Relaxed structures from a DFT study of interstitial H in amorphous In-Ga-Zn oxide (In:Ga:Zn = 1:3:2)

They can include metastable forms and reference structures, such as a clean host or a free molecule. Learned potentials proposed many of the starting structures, and made any amorphous part.

A periodic cell (Ga36HIn12O96Zn24, charge +1), relaxed in r2SCAN:
169
Lattice="12.8947 0 0 0 12.8947 0 0 0 12.8947" pbc="T T T"
O 6.596 10.123 0.092
O 11.61 0.098 0.184
O 9.647 2.872 0.34
Ga 10.591 4.471 0.312
O 9.211 10.597 0.319
O 6.295 6.954 0.425
O 11.195 8.361 0.36
O 3.268 7.389 0.63
O 6.174 12.755 0.618
Zn 3.508 3.22 0.703
Ga 0.726 4.896 0.824
O 7.036 2.938 0.886
O 12.213 3.708 0.923
In 5.093 8.545 0.952
O 4.088 10.37 1.078
Ga 7.581 11.554 1.145
O 0.862 9.754 1.213
Zn 2.295 11.202 1.168
In 6.706 5.078 1.406
O 8.905 0.053 1.473
Ga 6.112 1.43 1.524
O 0.36 6.564 1.531
Ga 10.084 9.467 1.554
O 2.226 4.326 1.67
O 10.278 5.678 1.674
Ga 11.529 7.018 1.733
Zn 1.815 7.95 1.712
Ga 10.675 12.525 1.728
O 0.889 1.499 1.953
Zn 8.817 1.997 2.043
O 4.45 2.045 2.092
O 11.088 10.831 2.301
O 8.472 8.988 2.539
O 5.073 4.705 2.726
H 8.343 8.03 2.653
In 12.154 2.555 2.817
O 6.649 11.044 2.783
Zn 4.723 11.33 2.76
O 2.967 12.214 2.773
Zn 2.495 1.186 2.973
O 7.853 5.761 3.039
O 4.952 7.88 3.007
O 11.176 8.306 2.967
O 7.168 1.383 3.07
O 11.182 0.626 3.187
In 12.752 9.894 3.22
O 9.989 3.162 3.283
Ga 9.505 4.989 3.369
Ga 1.87 4.372 3.456
O 1.506 8.632 3.538
Ga 4.643 3.115 3.635
Ga 4.429 6.219 3.568
O 0.06 4.349 3.694
O 2.619 5.99 3.907
Ga 7.682 10.073 4.011
O 2.813 2.932 4.084
O 0.685 11.635 4.085
O 8.573 11.693 4.446
Ga 12.381 0.079 4.5
Ga 7.467 0.326 4.508
O 10.687 5.884 4.471
Zn 4.521 8.876 4.591
O 4.113 10.739 4.63
O 0.038 1.779 4.726
Ga 1.763 7.392 4.837
Ga 2.458 11.625 4.78
Zn 7.084 5.757 4.866
O 5.51 2.561 5.095
In 10.883 7.865 5.08
O 5.199 5.924 5.229
O 11.74 9.753 5.187
Zn 9.591 2.779 5.314
O 8.363 4.343 5.34
Ga 12.202 4.975 5.29
O 9.044 9.145 5.275
O 2.734 0.462 5.404
O 6.475 9.423 5.435
O 0.255 6.704 5.623
In 10.032 11.011 5.738
O 6.142 12.633 5.728
O 8.255 1.439 5.822
O 3.292 7.916 5.772
O 11.684 12.267 6.092
In 1.421 2.179 6.173
Zn 6.994 3.202 6.153
Zn 5.323 10.938 6.22
In 4.455 1.205 6.32
O 10.818 3.98 6.294
O 7.799 6.686 6.413
O 1.86 10.662 6.42
Ga 7.758 8.464 6.488
Zn 12.887 10.562 6.513
O 0.445 4.13 6.593
Ga 4.248 6.601 6.688
Zn 9.457 5.562 6.788
O 10.72 7.184 7.032
O 3.16 2.656 7.081
Zn 1.054 5.793 7.404
In 7.388 0.214 7.504
O 2.993 5.534 7.477
O 9.268 11.798 7.542
O 0.039 1.656 7.718
Ga 11.809 3.172 7.69
Zn 11.25 0.242 7.789
O 6.641 3.867 7.909
O 4.333 10.853 7.861
O 5.513 1.151 8.042
O 5.432 7.062 7.997
Ga 2.658 10.101 7.983
O 10.372 1.922 8.137
O 8.374 8.915 8.19
O 12.326 9.653 8.182
Ga 3.14 3.942 8.345
Ga 11.852 7.833 8.325
Zn 6.846 5.714 8.385
O 6.835 11.36 8.645
O 2.965 8.45 8.682
O 8.815 5.911 8.846
O 0.392 6.825 8.824
Ga 8.517 10.674 8.816
O 7.739 1.378 9.144
Ga 6.228 2.507 9.121
O 11.715 4.325 9.111
Ga 9.023 7.662 9.424
Ga 5.302 10.723 9.448
O 11.99 12.378 9.436
O 1.764 3.609 9.503
Ga 4.553 7.734 9.513
Zn 0.346 1.073 9.572
O 4.414 3.408 9.626
Ga 12.772 10.733 9.624
O 1.738 10.777 9.551
Ga 9.392 1.809 9.661
O 2.192 0.665 9.845
O 10.788 7.822 9.835
Zn 10.069 4.894 9.93
Zn 1.71 7.664 9.985
O 5.544 9.087 10.215
O 6.121 5.922 10.385
Zn 2.895 2.31 10.538
O 9.117 10.544 10.485
O 3.387 6.708 10.564
O 9.272 3.333 10.678
In 0.177 4.196 10.657
Ga 2.591 12.027 10.707
O 4.4 11.658 10.799
O 9.765 0.681 11.05
O 6.496 3.017 10.996
Ga 5.257 4.399 10.964
O 8.291 7.831 11.115
O 12.671 2.133 11.273
Zn 11.669 7.185 11.408
O 12.124 10.482 11.356
O 0.537 8.004 11.517
In 10.47 11.741 11.545
O 11.237 5.303 11.666
Ga 7.188 6.556 11.748
Zn 8.004 9.617 11.8
O 1.414 5.209 12.047
Zn 10.914 1.772 12.148
Ga 8.016 3.281 12.082
Ga 3.101 6.077 12.25
O 2.678 2.06 12.387
O 1.803 12.064 12.392
O 4.375 4.696 12.54
Zn 5.108 11.376 12.546
O 8.033 5.103 12.578
Ga 12.823 9.339 12.589
In 0.897 1.044 12.828

A periodic cell (Ga36HIn12O96Zn24, charge +1), relaxed in HSE06:
169
Lattice="12.8947 0 0 0 12.8947 0 0 0 12.8947" pbc="T T T"
O 6.594 10.111 0.109
O 11.593 0.083 0.185
O 9.664 2.882 0.322
Ga 10.618 4.465 0.297
O 9.208 10.607 0.328
O 6.297 6.948 0.447
O 11.19 8.389 0.361
O 3.266 7.395 0.611
O 6.193 12.758 0.608
Zn 3.509 3.223 0.699
Ga 0.731 4.901 0.819
O 7.067 2.934 0.896
O 12.221 3.717 0.941
In 5.082 8.532 0.962
O 4.091 10.36 1.085
O 0.849 9.755 1.209
Zn 2.295 11.197 1.174
Ga 7.579 11.555 1.156
In 6.733 5.075 1.421
O 8.909 0.053 1.486
Ga 6.131 1.428 1.518
O 0.354 6.567 1.511
O 10.298 5.697 1.634
Ga 10.09 9.486 1.563
O 2.218 4.322 1.665
Ga 11.536 7.046 1.71
Zn 1.804 7.953 1.69
Ga 10.677 12.531 1.738
O 0.881 1.497 1.932
Zn 8.815 2.008 2.037
O 4.477 2.052 2.072
O 11.098 10.839 2.308
H 8.334 8.066 2.643
O 8.486 9.018 2.557
O 5.103 4.702 2.729
In 12.174 2.553 2.821
O 6.647 11.052 2.786
Zn 4.71 11.319 2.77
O 2.96 12.219 2.784
Zn 2.478 1.187 2.973
O 7.887 5.716 3.046
O 4.946 7.869 3.007
O 11.169 8.309 2.961
O 7.167 1.377 3.072
O 11.201 0.639 3.185
In 12.75 9.886 3.227
O 9.993 3.182 3.277
Ga 9.57 5.014 3.307
Ga 1.881 4.358 3.451
O 1.482 8.607 3.529
Ga 4.663 3.104 3.62
Ga 4.442 6.206 3.573
O 0.076 4.329 3.707
O 2.634 5.971 3.896
Ga 7.677 10.099 4.021
O 2.837 2.922 4.056
O 0.684 11.616 4.092
Ga 12.39 0.07 4.493
Ga 7.463 0.342 4.522
O 10.705 5.895 4.453
O 8.569 11.709 4.456
Zn 4.531 8.865 4.6
O 4.099 10.725 4.633
O 0.099 1.75 4.701
Ga 1.774 7.371 4.82
Ga 2.455 11.628 4.795
Zn 7.113 5.748 4.873
O 5.505 2.558 5.097
In 10.845 7.876 5.066
O 5.216 5.915 5.226
O 11.722 9.749 5.182
Zn 9.567 2.814 5.312
Ga 12.215 4.977 5.294
O 9.041 9.171 5.279
O 2.739 0.45 5.44
O 8.34 4.342 5.448
O 6.478 9.442 5.438
O 0.288 6.676 5.626
In 10.024 11.025 5.737
O 6.138 12.64 5.733
O 8.247 1.443 5.835
O 3.303 7.881 5.755
O 11.671 12.269 6.073
In 1.413 2.17 6.193
Zn 6.968 3.191 6.198
Zn 5.308 10.952 6.217
In 4.451 1.218 6.322
O 10.838 3.986 6.28
O 7.807 6.726 6.389
O 1.847 10.664 6.427
Ga 7.76 8.49 6.491
Zn 12.874 10.548 6.509
O 0.449 4.119 6.601
Ga 4.256 6.573 6.682
Zn 9.435 5.572 6.794
O 10.728 7.187 7.007
O 3.151 2.655 7.079
Zn 1.068 5.796 7.396
In 7.379 0.211 7.504
O 3.005 5.516 7.484
O 9.245 11.786 7.533
O 0.031 1.663 7.715
Ga 11.809 3.183 7.685
Zn 11.263 0.26 7.774
O 4.322 10.866 7.864
O 5.516 1.157 8.032
O 6.612 3.859 7.952
O 5.416 7.041 8.007
Ga 2.647 10.124 7.99
O 10.373 1.931 8.137
O 8.368 8.923 8.198
O 12.323 9.651 8.186
Ga 11.841 7.835 8.312
Ga 3.143 3.927 8.354
Zn 6.83 5.7 8.432
O 2.947 8.466 8.663
O 6.828 11.368 8.651
O 8.809 5.917 8.848
O 0.38 6.832 8.809
Ga 8.506 10.681 8.821
O 7.736 1.363 9.144
Ga 6.224 2.488 9.142
O 11.724 4.308 9.124
Ga 9.007 7.664 9.428
Ga 5.292 10.738 9.445
O 12.014 12.381 9.398
O 1.771 3.599 9.512
Ga 4.523 7.758 9.488
Zn 0.355 1.062 9.565
O 4.41 3.39 9.64
Ga 12.762 10.739 9.622
O 1.729 10.776 9.563
Ga 9.387 1.804 9.652
O 10.774 7.812 9.819
O 2.194 0.653 9.856
Zn 10.071 4.883 9.923
Zn 1.696 7.671 9.97
O 5.524 9.096 10.188
O 6.123 5.896 10.411
Zn 2.904 2.293 10.543
O 9.097 10.56 10.492
O 3.377 6.739 10.559
O 9.253 3.329 10.665
In 0.187 4.174 10.658
Ga 2.587 12.019 10.717
O 4.394 11.652 10.809
O 9.795 0.671 11.021
O 6.49 2.994 11.017
Ga 5.259 4.378 10.973
O 8.268 7.827 11.113
O 12.686 2.128 11.287
Zn 11.685 7.18 11.377
O 12.106 10.503 11.351
O 0.524 8.034 11.507
In 10.441 11.733 11.572
O 11.253 5.3 11.659
Ga 7.175 6.554 11.764
Zn 7.999 9.615 11.807
O 1.404 5.215 12.039
Zn 10.919 1.751 12.145
Ga 8.02 3.287 12.082
Ga 3.096 6.085 12.231
O 2.681 2.054 12.391
O 1.803 12.07 12.4
O 4.351 4.698 12.519
O 8.018 5.101 12.586
Ga 12.807 9.36 12.582
Zn 5.118 11.369 12.554
In 0.912 1.046 12.821

A periodic cell (Ga36HIn12O96Zn24, charge -1), relaxed in r2SCAN:
169
Lattice="12.8947 0 0 0 12.8947 0 0 0 12.8947" pbc="T T T"
O 6.612 10.081 0.12
O 9.348 10.72 0.122
O 11.632 0.171 0.15
Ga 10.562 4.487 0.239
O 9.646 2.877 0.265
O 11.183 8.405 0.322
O 6.278 6.914 0.466
O 6.339 12.765 0.465
O 3.222 7.423 0.586
O 7.053 2.937 0.816
Zn 3.428 3.157 0.759
Ga 0.661 4.925 0.852
In 5.077 8.546 0.946
O 12.147 3.75 0.956
O 4.11 10.412 1.11
Zn 2.27 11.185 1.187
O 0.862 9.718 1.251
Ga 7.637 11.495 1.269
Ga 6.159 1.392 1.433
In 6.698 5.011 1.407
O 8.943 0.083 1.524
O 10.24 5.742 1.549
Ga 10.02 9.638 1.543
O 0.273 6.596 1.562
O 2.18 4.357 1.675
Ga 11.444 7.116 1.731
Zn 1.793 7.933 1.724
Ga 10.721 12.58 1.71
O 0.823 1.557 1.897
O 4.5 2 1.999
Zn 8.813 2.017 2.04
O 11.234 10.89 2.187
O 8.352 9.889 2.32
In 12.132 2.569 2.844
O 5.087 4.629 2.757
Zn 4.596 11.48 2.822
O 2.827 12.261 2.763
O 4.849 7.803 2.938
O 10.868 8.383 2.916
O 6.487 11.617 2.937
O 7.118 1.572 3.044
Zn 2.231 1.147 3.148
O 7.878 5.444 3.059
O 11.198 0.637 3.222
Ga 9.643 5.026 3.206
O 9.98 3.18 3.288
In 12.647 9.78 3.288
Ga 1.886 4.329 3.478
Ga 4.673 2.98 3.579
Ga 4.483 6.148 3.6
O 1.416 8.531 3.567
O 0.08 4.312 3.747
Ga 7.614 10.382 3.937
O 2.835 2.865 4.039
O 2.683 5.91 3.971
O 0.62 11.513 4.125
O 10.777 5.957 4.311
Ga 7.279 0.414 4.444
Ga 12.389 0.024 4.505
Zn 4.53 8.872 4.492
O 8.557 11.962 4.456
O 0.278 1.648 4.606
O 3.949 10.709 4.623
Zn 7.209 5.78 4.857
Ga 1.82 7.333 4.871
Ga 2.334 11.54 4.897
O 6.343 9.544 5.036
O 5.418 2.467 5.128
In 10.315 7.887 5.094
O 5.332 5.975 5.246
O 11.573 9.638 5.204
Zn 9.426 2.864 5.349
Ga 12.195 5.056 5.306
O 8.854 9.485 5.286
O 2.647 0.367 5.525
O 0.42 6.585 5.733
In 9.978 11.165 5.693
O 8.081 1.512 5.826
O 8.223 4.382 5.757
O 8.327 7.057 5.795
O 3.363 7.89 5.761
O 6.05 12.62 5.754
Zn 5.282 10.854 6.149
O 11.705 12.246 6.108
O 10.816 3.976 6.179
In 1.379 2.13 6.264
Zn 6.818 3.172 6.254
In 4.396 1.098 6.386
Ga 7.549 8.609 6.435
Zn 12.755 10.35 6.531
O 1.733 10.548 6.48
O 0.397 4.048 6.62
Ga 4.282 6.552 6.679
Zn 9.397 5.586 6.852
O 10.877 6.975 6.942
O 3.139 2.576 7.148
H 6.3 8.752 7.337
O 3.015 5.433 7.383
Zn 1.091 5.699 7.43
In 7.348 0.198 7.482
Ga 11.744 3.168 7.623
O 9.278 11.916 7.553
O 12.844 1.614 7.735
Zn 11.162 0.219 7.81
O 4.292 10.824 7.827
O 10.282 1.938 8.032
O 6.417 3.754 8.024
Ga 2.633 10.041 7.997
O 5.423 1.01 8.143
O 5.354 6.77 8.128
O 8.753 8.945 8.058
Ga 11.86 7.649 8.324
O 12.346 9.48 8.26
Ga 3.179 3.913 8.36
O 6.853 11.291 8.597
Zn 6.752 5.504 8.656
O 2.922 8.37 8.662
Ga 8.57 10.656 8.731
O 8.672 5.962 8.767
O 0.39 6.641 8.924
O 11.617 4.281 9.072
O 7.697 1.326 9.161
Ga 6.125 2.363 9.217
Ga 8.979 7.713 9.391
Ga 5.302 10.687 9.397
O 11.975 12.299 9.402
O 1.731 3.639 9.462
Ga 4.499 7.675 9.513
Zn 0.279 1.037 9.583
Ga 9.344 1.879 9.589
O 1.747 10.727 9.569
Ga 12.78 10.661 9.63
O 4.337 3.344 9.726
O 10.748 7.516 9.809
O 2.133 0.624 9.853
Zn 10.037 5.005 9.886
Zn 1.678 7.618 10.012
O 5.501 9.039 10.158
O 9.146 10.549 10.408
Zn 2.771 2.303 10.539
O 6.104 5.822 10.534
O 9.158 3.427 10.563
In 0.142 4.283 10.577
O 3.354 6.656 10.583
Ga 2.6 11.996 10.712
O 4.412 11.61 10.789
O 9.853 0.756 10.939
O 6.44 2.923 11.052
Ga 5.205 4.306 11.068
O 8.231 7.869 11.08
O 12.688 2.18 11.23
O 12.14 10.504 11.364
Zn 11.642 7.228 11.473
O 0.515 8.041 11.513
In 10.477 11.782 11.471
O 11.234 5.308 11.618
Ga 7.206 6.569 11.807
Zn 8.057 9.695 11.794
Ga 8.011 3.289 12.046
Zn 10.947 1.816 12.104
O 1.355 5.219 12.066
Ga 3.059 6.048 12.279
O 2.64 2.032 12.384
O 1.794 12.029 12.387
O 4.309 4.658 12.611
O 8.08 5.109 12.581
Ga 12.815 9.372 12.618
Zn 5.174 11.389 12.557
In 0.87 1.014 12.808

A periodic cell (Ga36HIn12O96Zn24, charge -1), relaxed in HSE06:
169
Lattice="12.8947 0 0 0 12.8947 0 0 0 12.8947" pbc="T T T"
O 6.609 10.064 0.137
O 9.347 10.706 0.133
O 11.624 0.158 0.156
Ga 10.581 4.48 0.246
O 9.656 2.883 0.263
O 11.178 8.41 0.325
O 6.27 6.905 0.475
O 6.35 12.76 0.469
O 3.221 7.417 0.581
O 7.074 2.934 0.825
Zn 3.431 3.156 0.75
Ga 0.666 4.927 0.848
O 12.158 3.751 0.964
In 5.067 8.533 0.956
O 4.106 10.397 1.106
O 0.849 9.719 1.24
Zn 2.27 11.181 1.185
Ga 7.631 11.483 1.283
Ga 6.177 1.387 1.434
In 6.721 5.012 1.418
O 8.949 0.07 1.532
O 10.252 5.737 1.548
O 0.263 6.593 1.548
Ga 10.024 9.64 1.558
O 2.173 4.35 1.671
Ga 11.441 7.122 1.721
Zn 1.773 7.937 1.7
Ga 10.724 12.574 1.716
O 0.812 1.55 1.885
O 4.528 2.013 1.983
Zn 8.818 2.013 2.039
O 11.24 10.888 2.196
O 8.365 9.89 2.335
In 12.144 2.562 2.839
O 5.109 4.635 2.756
Zn 4.584 11.459 2.824
O 2.821 12.259 2.769
O 4.846 7.8 2.941
O 10.876 8.38 2.915
O 6.479 11.588 2.923
O 7.127 1.554 3.048
O 7.898 5.444 3.054
O 11.213 0.641 3.217
Zn 2.206 1.139 3.157
Ga 9.661 5.027 3.204
O 9.993 3.183 3.289
In 12.647 9.78 3.293
Ga 1.892 4.317 3.471
Ga 4.683 2.981 3.564
Ga 4.485 6.144 3.6
O 1.393 8.514 3.556
O 0.088 4.286 3.754
Ga 7.607 10.388 3.94
O 2.851 2.861 4.014
O 2.688 5.896 3.957
O 0.621 11.504 4.138
O 10.779 5.957 4.319
Ga 12.39 0.017 4.499
Ga 7.29 0.433 4.47
Zn 4.542 8.864 4.507
O 8.542 11.963 4.472
O 0.317 1.622 4.592
O 3.941 10.699 4.628
Zn 7.22 5.792 4.849
Ga 1.819 7.317 4.848
Ga 2.337 11.545 4.908
O 6.346 9.553 5.046
O 5.42 2.481 5.121
In 10.319 7.896 5.087
O 5.336 5.979 5.242
O 11.564 9.648 5.194
Ga 12.2 5.045 5.302
O 8.858 9.489 5.292
Zn 9.424 2.885 5.353
O 2.66 0.362 5.546
O 0.428 6.563 5.712
O 3.358 7.862 5.743
In 9.963 11.167 5.699
O 8.084 1.52 5.845
O 8.221 4.392 5.756
O 8.335 7.07 5.784
O 6.049 12.637 5.758
Zn 5.277 10.871 6.146
O 11.679 12.255 6.089
O 10.821 3.985 6.194
In 1.37 2.119 6.27
Zn 6.818 3.182 6.263
In 4.399 1.124 6.377
Ga 7.561 8.614 6.437
Zn 12.749 10.357 6.524
O 1.727 10.561 6.488
O 0.397 4.038 6.62
Ga 4.279 6.538 6.675
Zn 9.401 5.607 6.845
O 10.872 7.011 6.934
O 3.126 2.58 7.137
H 6.304 8.742 7.336
O 3.019 5.424 7.392
Zn 1.093 5.703 7.417
In 7.338 0.2 7.489
Ga 11.749 3.175 7.634
O 9.262 11.91 7.551
O 12.844 1.619 7.729
Zn 11.161 0.222 7.803
O 4.286 10.834 7.829
O 6.432 3.764 8.036
Ga 2.627 10.065 8.003
O 5.431 1.04 8.122
O 10.294 1.943 8.054
O 5.341 6.778 8.126
O 8.736 8.949 8.081
Ga 11.851 7.677 8.317
O 12.333 9.505 8.258
Ga 3.168 3.902 8.363
O 6.845 11.303 8.597
Zn 6.749 5.519 8.665
O 2.917 8.393 8.654
Ga 8.555 10.661 8.739
O 8.684 5.961 8.773
O 0.39 6.683 8.882
O 11.641 4.276 9.091
O 7.695 1.325 9.159
Ga 6.134 2.373 9.216
Ga 8.98 7.709 9.399
Ga 5.295 10.696 9.394
O 11.992 12.307 9.378
O 1.737 3.633 9.48
Ga 4.482 7.697 9.496
Zn 0.294 1.023 9.572
Ga 9.341 1.862 9.597
O 1.739 10.734 9.576
Ga 12.773 10.673 9.629
O 4.341 3.342 9.719
O 10.749 7.537 9.806
O 2.143 0.618 9.857
Zn 10.043 4.98 9.888
Zn 1.669 7.626 9.998
O 5.487 9.049 10.144
O 9.116 10.57 10.419
Zn 2.789 2.289 10.541
O 6.104 5.815 10.541
O 9.159 3.409 10.571
In 0.147 4.235 10.603
O 3.347 6.687 10.582
Ga 2.601 11.993 10.719
O 4.41 11.608 10.794
O 9.861 0.732 10.932
O 6.442 2.927 11.055
Ga 5.205 4.303 11.061
O 8.22 7.858 11.081
O 12.689 2.161 11.241
O 12.126 10.519 11.36
Zn 11.653 7.214 11.457
O 0.504 8.06 11.505
In 10.452 11.767 11.494
O 11.242 5.296 11.623
Ga 7.192 6.567 11.814
Zn 8.054 9.681 11.806
Zn 10.938 1.79 12.108
Ga 8.012 3.296 12.051
O 1.344 5.225 12.06
Ga 3.054 6.055 12.262
O 2.624 2.035 12.385
O 1.795 12.04 12.39
O 4.284 4.656 12.58
O 8.063 5.109 12.586
Ga 12.794 9.379 12.611
Zn 5.184 11.379 12.562
In 0.871 1.011 12.807

A periodic cell (Ga36HIn12O96Zn24, charge +1), relaxed in r2SCAN:
169
Lattice="12.8947 0 0 0 12.8947 0 0 0 12.8947" pbc="T T T"
O 11.666 0.16 0.13
Ga 10.592 4.508 0.233
O 6.598 9.698 0.162
O 9.13 10.808 0.214
O 9.656 2.915 0.268
O 11.108 8.463 0.331
O 6.202 6.834 0.448
O 6.367 12.738 0.455
O 3.134 7.329 0.627
Zn 3.43 3.172 0.742
O 7.074 2.913 0.829
Ga 0.672 4.921 0.845
O 12.165 3.738 0.95
In 4.918 8.375 0.981
H 7.14 9.582 0.995
O 4.12 10.332 1.1
Zn 2.283 11.161 1.2
O 0.84 9.727 1.257
Ga 7.8 11.826 1.299
Ga 6.133 1.409 1.414
In 6.714 4.999 1.411
O 9.082 0.242 1.527
O 0.249 6.594 1.511
O 10.237 5.746 1.552
Ga 9.973 9.591 1.567
O 2.189 4.356 1.67
Ga 11.433 7.127 1.693
Zn 1.722 7.912 1.748
Ga 10.835 12.612 1.726
O 0.861 1.515 1.928
O 4.488 1.991 2.006
Zn 8.817 2.133 2.057
O 11.154 10.877 2.194
O 8.314 9.428 2.332
O 5.091 4.635 2.759
Zn 4.675 11.386 2.801
O 6.594 11.35 2.777
O 2.924 12.213 2.769
In 12.177 2.574 2.86
O 10.992 8.369 2.946
O 7.137 1.428 2.998
O 4.898 7.801 3.02
Zn 2.371 1.14 3.062
O 7.891 5.375 3.07
O 11.264 0.629 3.25
Ga 9.671 5.027 3.219
O 10.021 3.182 3.306
In 12.673 9.82 3.273
Ga 1.918 4.328 3.474
Ga 4.693 2.997 3.585
Ga 4.493 6.133 3.65
O 1.444 8.552 3.579
O 0.114 4.333 3.735
Ga 7.696 10.234 3.89
O 2.865 2.86 4.034
O 2.689 5.911 3.995
O 0.683 11.547 4.102
O 10.8 5.924 4.349
O 8.572 11.88 4.36
Ga 12.471 0.057 4.532
Ga 7.382 0.425 4.488
Zn 4.56 8.854 4.585
O 4.069 10.708 4.631
O 0.233 1.724 4.677
Zn 7.214 5.708 4.86
Ga 1.823 7.344 4.882
Ga 2.417 11.551 4.854
In 10.476 7.883 5.045
O 5.511 2.457 5.086
O 8.971 9.439 5.214
O 11.637 9.693 5.197
Ga 12.259 5.036 5.312
O 5.344 5.936 5.286
Zn 9.511 2.865 5.365
O 6.418 9.481 5.357
O 2.707 0.385 5.48
In 10.031 11.188 5.641
O 6.116 12.623 5.73
O 8.184 1.487 5.827
O 8.282 4.349 5.759
O 0.412 6.615 5.754
O 8.332 6.985 5.79
O 3.367 7.88 5.788
O 11.747 12.263 6.116
O 10.876 3.997 6.218
Zn 5.284 10.935 6.222
In 4.44 1.137 6.35
In 1.435 2.156 6.256
Zn 6.859 3.184 6.264
Ga 7.727 8.572 6.357
Zn 12.828 10.409 6.516
O 1.811 10.577 6.456
O 0.473 4.084 6.64
Ga 4.326 6.58 6.718
Zn 9.468 5.575 6.828
O 10.816 7.111 6.974
O 3.206 2.649 7.084
In 7.38 0.21 7.485
O 3.091 5.521 7.545
Zn 1.138 5.745 7.459
O 9.26 11.836 7.51
Ga 11.815 3.179 7.643
O 0.022 1.628 7.748
Zn 11.257 0.243 7.803
O 4.312 10.848 7.881
O 6.372 3.818 7.995
O 5.533 7.056 8.019
Ga 2.647 10.07 8.012
O 5.462 1.042 8.102
O 10.354 1.933 8.059
O 8.337 8.904 8.095
O 12.371 9.563 8.239
Ga 11.884 7.738 8.31
Ga 3.201 3.909 8.374
Zn 6.752 5.57 8.593
O 6.838 11.348 8.639
O 8.705 5.931 8.746
O 2.973 8.409 8.681
Ga 8.523 10.662 8.739
O 0.4 6.726 8.915
O 7.731 1.396 9.108
O 11.664 4.319 9.068
Ga 6.143 2.403 9.188
Ga 8.951 7.669 9.364
O 1.758 3.61 9.473
Ga 4.559 7.729 9.518
Ga 5.305 10.729 9.458
O 11.967 12.338 9.451
Zn 0.328 1.054 9.601
Ga 9.383 1.876 9.593
O 1.755 10.737 9.594
Ga 12.787 10.697 9.648
O 4.362 3.316 9.727
O 10.726 7.691 9.77
O 2.171 0.61 9.873
Zn 10.054 4.975 9.872
Zn 1.706 7.666 10.019
O 5.547 9.086 10.217
O 9.168 10.515 10.397
O 6.069 5.854 10.466
Zn 2.814 2.285 10.556
O 9.21 3.415 10.574
In 0.161 4.252 10.587
O 3.388 6.729 10.599
Ga 2.618 11.99 10.754
O 4.44 11.613 10.88
O 9.78 0.765 10.998
O 6.477 2.942 11.036
Ga 5.23 4.31 11.044
O 8.229 7.82 11.066
O 12.688 2.174 11.243
Zn 11.652 7.233 11.385
O 12.103 10.513 11.374
In 10.478 11.813 11.446
O 0.495 8.064 11.516
O 11.231 5.339 11.602
Ga 7.158 6.553 11.79
Zn 8.112 9.629 11.758
Ga 8.038 3.292 12.036
Zn 10.943 1.825 12.117
O 1.355 5.204 12.05
Ga 3.05 6.015 12.241
O 2.665 2.002 12.399
O 1.802 12.015 12.419
O 4.303 4.639 12.571
O 8.043 5.105 12.56
Ga 12.778 9.381 12.627
Zn 5.169 11.321 12.648
In 0.885 1.012 12.818
